Relaxed structures from a DFT study of benzene adsorbed on bare monoclinic WO3(001)

They can include metastable forms and reference structures, such as a clean host or a free molecule. Learned potentials proposed many of the starting structures, and made any amorphous part.

A slab (C6H6O96W32), relaxed in r2SCAN+rVV10 with the first 64 atoms held:
140
Lattice="10.4162 0 0 -0.0416 10.4161 0 0 0 37" pbc="T T F"
O 4.424 1.112 5
O 9.318 1.441 5.007
O 9.612 6.32 5
O 4.089 6.649 5.007
W 4.149 1.048 6.661
W 9.277 1.123 6.662
O 8.126 4.812 6.746
O 2.88 4.854 6.699
W 4.048 6.331 6.662
W 9.336 6.256 6.661
O 2.897 10.02 6.746
O 8.067 10.062 6.699
O 2.665 2.281 6.782
O 5.561 5.127 6.781
O 7.852 7.489 6.782
O 0.332 10.335 6.781
O 7.856 2.3 7.171
O 0.109 2.528 7.24
O 5.28 2.561 7.194
O 0.368 5.108 7.168
O 2.628 7.508 7.171
O 5.297 7.737 7.24
O 0.051 7.769 7.194
O 5.555 10.316 7.168
W 1.564 3.659 7.407
W 6.673 3.763 7.408
W 6.751 8.867 7.407
W 1.444 8.971 7.408
O 9.296 0.739 8.964
O 3.805 1.02 8.976
O 4.067 5.947 8.964
O 8.992 6.228 8.976
O 1.916 3.687 9.095
O 6.723 4.072 9.104
O 7.103 8.895 9.095
O 1.494 9.28 9.104
W 4.215 0.994 10.665
W 9.344 1.102 10.664
O 0.459 2.131 10.727
O 5.624 2.179 10.667
O 8.207 2.538 10.728
O 0.05 4.708 10.725
W 9.402 6.202 10.665
W 4.115 6.31 10.664
O 5.646 7.339 10.727
O 0.395 7.387 10.667
O 2.978 7.746 10.728
O 5.237 9.916 10.725
O 3.039 2.491 11.233
O 5.211 4.751 11.222
O 2.626 5.152 11.223
O 8.226 7.699 11.233
O -0.018 9.959 11.222
O 7.813 10.36 11.223
W 1.601 3.622 11.293
W 6.707 3.693 11.293
O 7.883 5.107 11.284
W 6.788 8.83 11.293
W 1.478 8.902 11.293
O 2.654 10.315 11.284
O 4.554 1.029 12.857
O 9.432 1.367 12.868
O 9.741 6.237 12.857
O 4.203 6.575 12.868
O 6.739 3.254 12.978
O 1.202 3.599 12.988
O 1.514 8.457 12.975
O 6.383 8.803 12.986
W 9.469 0.916 14.548
W 4.143 0.998 14.549
W 9.331 6.207 14.549
O 8.244 9.929 14.544
O 2.719 2.142 14.593
O 3.063 4.73 14.577
O 8.317 4.678 14.615
O 5.737 5.086 14.63
W 4.24 6.136 14.555
O 7.904 7.347 14.6
O 3.09 9.884 14.617
O 0.516 10.287 14.605
O 7.971 2.084 15.12
O 5.295 2.493 15.122
O 0.474 5.128 15.127
O 2.741 7.295 15.122
O 0.065 7.702 15.118
O 5.666 10.34 15.125
O 0.132 2.44 15.176
W 6.825 3.51 15.178
W 1.532 3.63 15.175
O 5.317 7.658 15.175
W 1.595 8.72 15.182
W 6.721 8.842 15.176
O 9.471 0.501 16.7
O 3.804 0.951 16.734
O 8.998 6.173 16.744
O 4.248 5.789 16.79
O 1.95 3.592 16.862
O 6.881 3.889 16.876
O 7.137 8.808 16.865
O 1.645 9.085 16.882
W 9.52 0.837 18.392
W 4.169 0.984 18.42
W 9.352 6.19 18.433
W 4.296 6.045 18.499
O 0.486 2.047 18.595
O 5.65 2.08 18.566
O 8.341 2.328 18.589
O 0.134 4.721 18.627
O 0.405 7.295 18.626
O 5.325 9.931 18.648
O 5.666 7.276 18.701
O 3.079 7.524 18.71
O 0.145 9.902 19.049
O 3.086 2.348 19.062
W 6.928 3.465 19.145
W 1.574 3.585 19.142
O 5.389 4.66 19.067
O 2.792 5.005 19.073
O 8.263 7.564 19.073
O 2.828 10.188 19.141
O 7.997 10.255 19.057
O 8.058 4.978 19.157
W 1.682 8.695 19.18
W 6.778 8.819 19.165
O 6.923 3.071 20.785
O 1.253 3.51 20.799
O 1.617 8.416 20.845
O 6.527 8.831 20.835
H 4.254 7.577 21.268
C 4.371 6.594 21.713
H 2.261 6.185 21.755
H 6.509 6.755 21.874
C 3.248 5.825 22.017
C 5.64 6.146 22.085
C 3.396 4.613 22.683
C 5.782 4.938 22.753
H 2.522 4.021 22.92
C 4.66 4.171 23.049
H 6.765 4.593 23.044
H 4.774 3.229 23.572

A slab (C6H6O96W32), relaxed in r2SCAN+rVV10 with the first 64 atoms held:
140
Lattice="10.4162 0 0 -0.0416 10.4161 0 0 0 37" pbc="T T F"
O 4.424 1.112 5
O 9.318 1.441 5.007
O 9.612 6.32 5
O 4.089 6.649 5.007
W 4.149 1.048 6.661
W 9.277 1.123 6.662
O 8.126 4.812 6.746
O 2.88 4.854 6.699
W 4.048 6.331 6.662
W 9.336 6.256 6.661
O 2.897 10.02 6.746
O 8.067 10.062 6.699
O 2.665 2.281 6.782
O 5.561 5.127 6.781
O 7.852 7.489 6.782
O 0.332 10.335 6.781
O 7.856 2.3 7.171
O 0.109 2.528 7.24
O 5.28 2.561 7.194
O 0.368 5.108 7.168
O 2.628 7.508 7.171
O 5.297 7.737 7.24
O 0.051 7.769 7.194
O 5.555 10.316 7.168
W 1.564 3.659 7.407
W 6.673 3.763 7.408
W 6.751 8.867 7.407
W 1.444 8.971 7.408
O 9.296 0.739 8.964
O 3.805 1.02 8.976
O 4.067 5.947 8.964
O 8.992 6.228 8.976
O 1.916 3.687 9.095
O 6.723 4.072 9.104
O 7.103 8.895 9.095
O 1.494 9.28 9.104
W 4.215 0.994 10.665
W 9.344 1.102 10.664
O 0.459 2.131 10.727
O 5.624 2.179 10.667
O 8.207 2.538 10.728
O 0.05 4.708 10.725
W 9.402 6.202 10.665
W 4.115 6.31 10.664
O 5.646 7.339 10.727
O 0.395 7.387 10.667
O 2.978 7.746 10.728
O 5.237 9.916 10.725
O 3.039 2.491 11.233
O 5.211 4.751 11.222
O 2.626 5.152 11.223
O 8.226 7.699 11.233
O -0.018 9.959 11.222
O 7.813 10.36 11.223
W 1.601 3.622 11.293
W 6.707 3.693 11.293
O 7.883 5.107 11.284
W 6.788 8.83 11.293
W 1.478 8.902 11.293
O 2.654 10.315 11.284
O 4.554 1.029 12.857
O 9.432 1.367 12.868
O 9.741 6.237 12.857
O 4.203 6.575 12.868
O 6.747 3.252 12.977
O 1.199 3.594 12.987
O 1.512 8.457 12.975
O 6.393 8.797 12.989
W 9.471 0.917 14.549
W 4.147 0.995 14.548
W 4.242 6.125 14.549
O 2.719 2.139 14.597
O 3.065 4.72 14.555
O 8.329 4.677 14.634
O 5.747 5.082 14.61
W 9.347 6.203 14.556
O 7.915 7.339 14.628
O 3.091 9.88 14.605
O 8.251 9.929 14.557
O 0.516 10.291 14.612
O 7.974 2.083 15.123
O 5.299 2.492 15.115
O 0.491 5.131 15.115
O 2.746 7.292 15.123
O 0.071 7.703 15.119
O 5.667 10.334 15.118
O 0.134 2.443 15.18
W 6.828 3.51 15.176
W 1.538 3.625 15.178
O 5.322 7.648 15.181
W 1.602 8.72 15.178
W 6.724 8.834 15.178
O 9.484 0.523 16.735
O 3.803 0.946 16.711
O 4.238 5.731 16.726
O 9.073 6.151 16.8
O 1.947 3.607 16.869
O 6.873 3.882 16.874
O 7.138 8.815 16.866
O 1.647 9.095 16.877
W 9.525 0.837 18.432
W 4.183 0.979 18.394
W 4.288 6.042 18.423
O 5.658 2.079 18.54
W 9.374 6.187 18.502
O 8.34 2.316 18.644
O 5.66 7.26 18.646
O 3.1 7.534 18.632
O 5.333 9.931 18.606
O 0.493 2.051 18.658
O 0.153 4.711 18.723
O 0.427 7.306 18.652
O 3.115 2.364 19.034
W 6.911 3.47 19.143
O 5.373 4.676 19.051
O 2.809 5.04 19.1
O 8.035 4.965 19.129
O 8.25 7.564 19.063
O 0.162 9.9 19.087
O 2.838 10.206 19.119
O 8.003 10.235 19.09
W 1.608 3.581 19.178
W 1.708 8.698 19.166
W 6.772 8.805 19.155
O 6.85 3.108 20.792
O 1.38 3.486 20.849
O 1.736 8.398 20.828
O 6.445 8.784 20.81
H 0.507 6.127 21.236
H 9.591 4.096 21.739
C 9.947 6.216 21.705
H 10.056 8.356 21.871
C 9.214 5.072 22.019
C 9.476 7.471 22.095
C 8.017 5.184 22.717
C 8.282 7.577 22.793
H 7.452 4.295 22.962
C 7.552 6.435 23.103
H 7.918 8.55 23.097
H 6.622 6.521 23.652

A slab (C6H6O96W32), relaxed in r2SCAN+rVV10 with the first 64 atoms held:
140
Lattice="10.4162 0 0 -0.0416 10.4161 0 0 0 37" pbc="T T F"
O 4.424 1.112 5
O 9.318 1.441 5.007
O 9.612 6.32 5
O 4.089 6.649 5.007
W 4.149 1.048 6.661
W 9.277 1.123 6.662
O 8.126 4.812 6.746
O 2.88 4.854 6.699
W 4.048 6.331 6.662
W 9.336 6.256 6.661
O 2.897 10.02 6.746
O 8.067 10.062 6.699
O 2.665 2.281 6.782
O 5.561 5.127 6.781
O 7.852 7.489 6.782
O 0.332 10.335 6.781
O 7.856 2.3 7.171
O 0.109 2.528 7.24
O 5.28 2.561 7.194
O 0.368 5.108 7.168
O 2.628 7.508 7.171
O 5.297 7.737 7.24
O 0.051 7.769 7.194
O 5.555 10.316 7.168
W 1.564 3.659 7.407
W 6.673 3.763 7.408
W 6.751 8.867 7.407
W 1.444 8.971 7.408
O 9.296 0.739 8.964
O 3.805 1.02 8.976
O 4.067 5.947 8.964
O 8.992 6.228 8.976
O 1.916 3.687 9.095
O 6.723 4.072 9.104
O 7.103 8.895 9.095
O 1.494 9.28 9.104
W 4.215 0.994 10.665
W 9.344 1.102 10.664
O 0.459 2.131 10.727
O 5.624 2.179 10.667
O 8.207 2.538 10.728
O 0.05 4.708 10.725
W 9.402 6.202 10.665
W 4.115 6.31 10.664
O 5.646 7.339 10.727
O 0.395 7.387 10.667
O 2.978 7.746 10.728
O 5.237 9.916 10.725
O 3.039 2.491 11.233
O 5.211 4.751 11.222
O 2.626 5.152 11.223
O 8.226 7.699 11.233
O -0.018 9.959 11.222
O 7.813 10.36 11.223
W 1.601 3.622 11.293
W 6.707 3.693 11.293
O 7.883 5.107 11.284
W 6.788 8.83 11.293
W 1.478 8.902 11.293
O 2.654 10.315 11.284
O 4.554 1.029 12.857
O 9.432 1.367 12.868
O 9.741 6.237 12.857
O 4.203 6.575 12.868
O 6.741 3.248 12.976
O 1.205 3.588 12.989
O 1.518 8.461 12.977
O 6.386 8.802 12.987
W 9.471 0.917 14.549
W 4.242 6.126 14.549
W 9.334 6.202 14.548
W 4.16 0.994 14.556
O 2.728 2.131 14.628
O 3.063 4.721 14.556
O 8.32 4.672 14.605
O 5.745 5.083 14.612
O 7.906 7.347 14.597
O 3.1 9.885 14.633
O 8.252 9.928 14.554
O 0.518 10.29 14.61
O 7.974 2.084 15.122
O 5.3 2.494 15.12
O 0.48 5.125 15.118
O 2.745 7.291 15.122
O 0.069 7.699 15.115
O 5.678 10.338 15.115
O 0.135 2.44 15.181
W 6.83 3.512 15.179
W 1.537 3.626 15.178
O 5.321 7.651 15.181
W 1.599 8.717 15.175
W 6.725 8.832 15.178
O 9.466 0.523 16.726
O 4.254 5.732 16.735
O 8.989 6.153 16.711
O 3.885 0.942 16.8
O 1.951 3.608 16.866
O 6.875 3.887 16.878
O 7.135 8.815 16.869
O 1.644 9.091 16.874
W 9.516 0.836 18.423
W 4.296 6.047 18.431
W 9.37 6.187 18.394
W 4.186 0.979 18.501
O 0.429 7.287 18.539
O 0.472 2.052 18.645
O 8.328 2.326 18.633
O 0.146 4.723 18.606
O 3.11 7.524 18.643
O 5.655 2.097 18.651
O 5.68 7.259 18.657
O 5.341 9.918 18.723
O 8.302 7.571 19.034
O 3.062 2.355 19.062
O 5.39 4.692 19.087
O 2.816 5.027 19.091
O 8.067 4.997 19.12
W 1.68 8.679 19.143
O 0.144 9.885 19.051
O 2.806 10.172 19.129
O 7.997 10.247 19.101
W 6.935 3.49 19.166
W 1.584 3.597 19.154
W 6.795 8.79 19.178
O 6.963 3.19 20.828
O 1.258 3.576 20.809
O 1.619 8.315 20.792
O 6.567 8.693 20.849
H 5.735 0.921 21.231
C 4.759 1.005 21.701
H 4.37 9.301 21.738
H 4.859 3.147 21.863
C 3.989 10.276 22.018
C 4.283 2.259 22.089
C 2.792 10.384 22.716
C 3.089 2.362 22.788
H 2.232 9.492 22.964
C 2.364 1.217 23.101
H 2.722 3.334 23.091
H 1.434 1.3 23.651

A slab (C6H6O96W32), relaxed in r2SCAN+rVV10 with the first 64 atoms held:
140
Lattice="10.4162 0 0 -0.0416 10.4161 0 0 0 37" pbc="T T F"
O 4.424 1.112 5
O 9.318 1.441 5.007
O 9.612 6.32 5
O 4.089 6.649 5.007
W 4.149 1.048 6.661
W 9.277 1.123 6.662
O 8.126 4.812 6.746
O 2.88 4.854 6.699
W 4.048 6.331 6.662
W 9.336 6.256 6.661
O 2.897 10.02 6.746
O 8.067 10.062 6.699
O 2.665 2.281 6.782
O 5.561 5.127 6.781
O 7.852 7.489 6.782
O 0.332 10.335 6.781
O 7.856 2.3 7.171
O 0.109 2.528 7.24
O 5.28 2.561 7.194
O 0.368 5.108 7.168
O 2.628 7.508 7.171
O 5.297 7.737 7.24
O 0.051 7.769 7.194
O 5.555 10.316 7.168
W 1.564 3.659 7.407
W 6.673 3.763 7.408
W 6.751 8.867 7.407
W 1.444 8.971 7.408
O 9.296 0.739 8.964
O 3.805 1.02 8.976
O 4.067 5.947 8.964
O 8.992 6.228 8.976
O 1.916 3.687 9.095
O 6.723 4.072 9.104
O 7.103 8.895 9.095
O 1.494 9.28 9.104
W 4.215 0.994 10.665
W 9.344 1.102 10.664
O 0.459 2.131 10.727
O 5.624 2.179 10.667
O 8.207 2.538 10.728
O 0.05 4.708 10.725
W 9.402 6.202 10.665
W 4.115 6.31 10.664
O 5.646 7.339 10.727
O 0.395 7.387 10.667
O 2.978 7.746 10.728
O 5.237 9.916 10.725
O 3.039 2.491 11.233
O 5.211 4.751 11.222
O 2.626 5.152 11.223
O 8.226 7.699 11.233
O -0.018 9.959 11.222
O 7.813 10.36 11.223
W 1.601 3.622 11.293
W 6.707 3.693 11.293
O 7.883 5.107 11.284
W 6.788 8.83 11.293
W 1.478 8.902 11.293
O 2.654 10.315 11.284
O 4.554 1.029 12.857
O 9.432 1.367 12.868
O 9.741 6.237 12.857
O 4.203 6.575 12.868
O 6.743 3.248 12.975
O 1.196 3.595 12.986
O 1.511 8.463 12.978
O 6.388 8.808 12.988
W 4.144 0.999 14.549
O 3.057 4.721 14.544
W 4.241 6.123 14.547
W 9.331 6.207 14.549
W 9.47 0.928 14.555
O 2.717 2.139 14.599
O 8.32 4.676 14.617
O 5.746 5.079 14.604
O 7.906 7.349 14.593
O 3.089 9.885 14.615
O 8.251 9.937 14.577
O 0.509 10.294 14.629
O 7.971 2.086 15.122
O 5.295 2.494 15.118
O 0.479 5.132 15.125
O 2.743 7.292 15.121
O 0.067 7.701 15.122
O 5.662 10.336 15.128
O 0.13 2.45 15.175
W 6.825 3.512 15.181
W 1.534 3.634 15.175
O 5.32 7.648 15.175
W 1.597 8.718 15.177
W 6.719 8.838 15.174
O 3.812 0.966 16.744
O 4.245 5.706 16.699
O 8.991 6.159 16.733
O 9.48 0.579 16.789
O 1.951 3.6 16.864
O 6.875 3.877 16.882
O 7.138 8.8 16.861
O 1.652 9.097 16.875
W 4.166 0.983 18.433
W 4.293 6.042 18.392
W 9.357 6.193 18.42
W 9.527 0.835 18.498
O 5.636 2.086 18.625
O 0.139 4.723 18.645
O 0.422 7.287 18.565
O 5.675 7.254 18.596
O 3.115 7.535 18.584
O 5.322 9.928 18.628
O 0.481 2.067 18.7
O 8.312 2.315 18.71
O 5.377 4.693 19.049
O 3.078 2.357 19.074
O 2.811 5.047 19.055
O 8.059 4.979 19.142
O 8.274 7.556 19.061
W 1.703 8.671 19.143
W 6.761 8.793 19.141
O 0.163 9.867 19.067
O 7.98 10.212 19.071
W 6.915 3.485 19.181
W 1.59 3.611 19.163
O 2.83 10.186 19.156
O 6.849 3.205 20.845
O 1.34 3.625 20.833
O 1.699 8.274 20.782
O 6.442 8.72 20.799
H 9.499 2.368 21.272
H 7.515 0.959 21.746
C 9.622 1.384 21.713
H 1.342 1.561 21.882
C 8.505 0.606 22.01
C 0.477 0.944 22.087
C 8.618 9.807 22.67
C 0.584 10.151 22.75
H 7.748 9.207 22.902
C 9.884 9.373 23.039
H 1.57 9.812 23.043
H 10.004 8.43 23.558
